Relaxed structures from a DFT study of the gas-phase reaction HfCp2Cl2 + SiH(OSiH3)3 → Hf(Si(OSiH3)3)CpCl2 + CpH; second reactant: a molecular model of a hydride, surface modeled: silica

They can include metastable forms and fragments. Learned potentials proposed many of the starting structures.

A free molecule (5 C, 2 Cl, 14 H, 1 Hf, 3 O and 4 Si atoms, singlet), relaxed in ωB97X-D3(BJ):
29
pbc="F F F"
Hf 1.611 -0.502 0.634
C 0.95 0.432 2.827
H 0.297 -0.169 3.46
C 0.522 1.368 1.846
H -0.507 1.661 1.647
C 1.683 1.902 1.222
H 1.691 2.622 0.403
C 2.818 1.291 1.806
H 3.857 1.472 1.527
C 2.364 0.381 2.802
H 2.994 -0.258 3.422
Cl 1.614 -2.729 1.374
Cl 2.775 -0.18 -1.379
Si -0.321 1.967 -2.501
H 0.841 2.837 -2.175
H 0.114 0.914 -3.453
H -1.381 2.797 -3.125
O -0.903 1.305 -1.119
Si -0.833 -0.184 -0.411
O -2.062 -0.231 0.681
Si -3.544 -0.943 0.638
H -3.412 -2.42 0.544
H -4.339 -0.449 -0.515
H -4.241 -0.594 1.902
O -1.233 -1.282 -1.575
Si -0.504 -2.477 -2.428
H -1.383 -3.672 -2.429
H -0.271 -2.033 -3.825
H 0.799 -2.825 -1.803

The reactants' complex (10 C, 2 Cl, 20 H, 1 Hf, 3 O and 4 Si atoms, singlet), relaxed in ωB97X-D3(BJ):
40
pbc="F F F"
Hf 2.139 0.037 0.752
C 1.941 -0.612 -1.637
H 1.246 -1.402 -1.919
C 1.645 0.772 -1.601
H 0.673 1.217 -1.802
C 2.811 1.461 -1.192
H 2.894 2.533 -1.016
C 3.846 0.505 -1.016
H 4.861 0.72 -0.685
C 3.312 -0.775 -1.284
H 3.855 -1.718 -1.241
C 1.248 -1.165 2.768
H 0.719 -0.57 3.512
C 2.633 -1.427 2.741
H 3.365 -1.069 3.462
C 2.921 -2.17 1.567
H 3.904 -2.528 1.263
C 1.69 -2.411 0.893
H 1.563 -2.979 -0.026
C 0.662 -1.779 1.626
H -0.393 -1.749 1.358
Cl 0.162 1.395 1.105
Cl 3.667 1.41 2.003
Si -2.979 0.402 2.074
H -1.986 -0.448 2.777
H -2.726 1.831 2.361
H -4.338 0.038 2.552
O -2.946 0.105 0.462
Si -2.21 -0.061 -0.97
H -1.004 -0.895 -0.87
O -3.232 -0.832 -1.975
Si -4.829 -0.686 -2.333
H -5.026 -1.066 -3.753
H -5.276 0.717 -2.126
H -5.628 -1.586 -1.464
O -1.837 1.382 -1.608
Si -1.834 2.988 -1.252
H -2.343 3.23 0.118
H -2.715 3.675 -2.231
H -0.455 3.512 -1.395
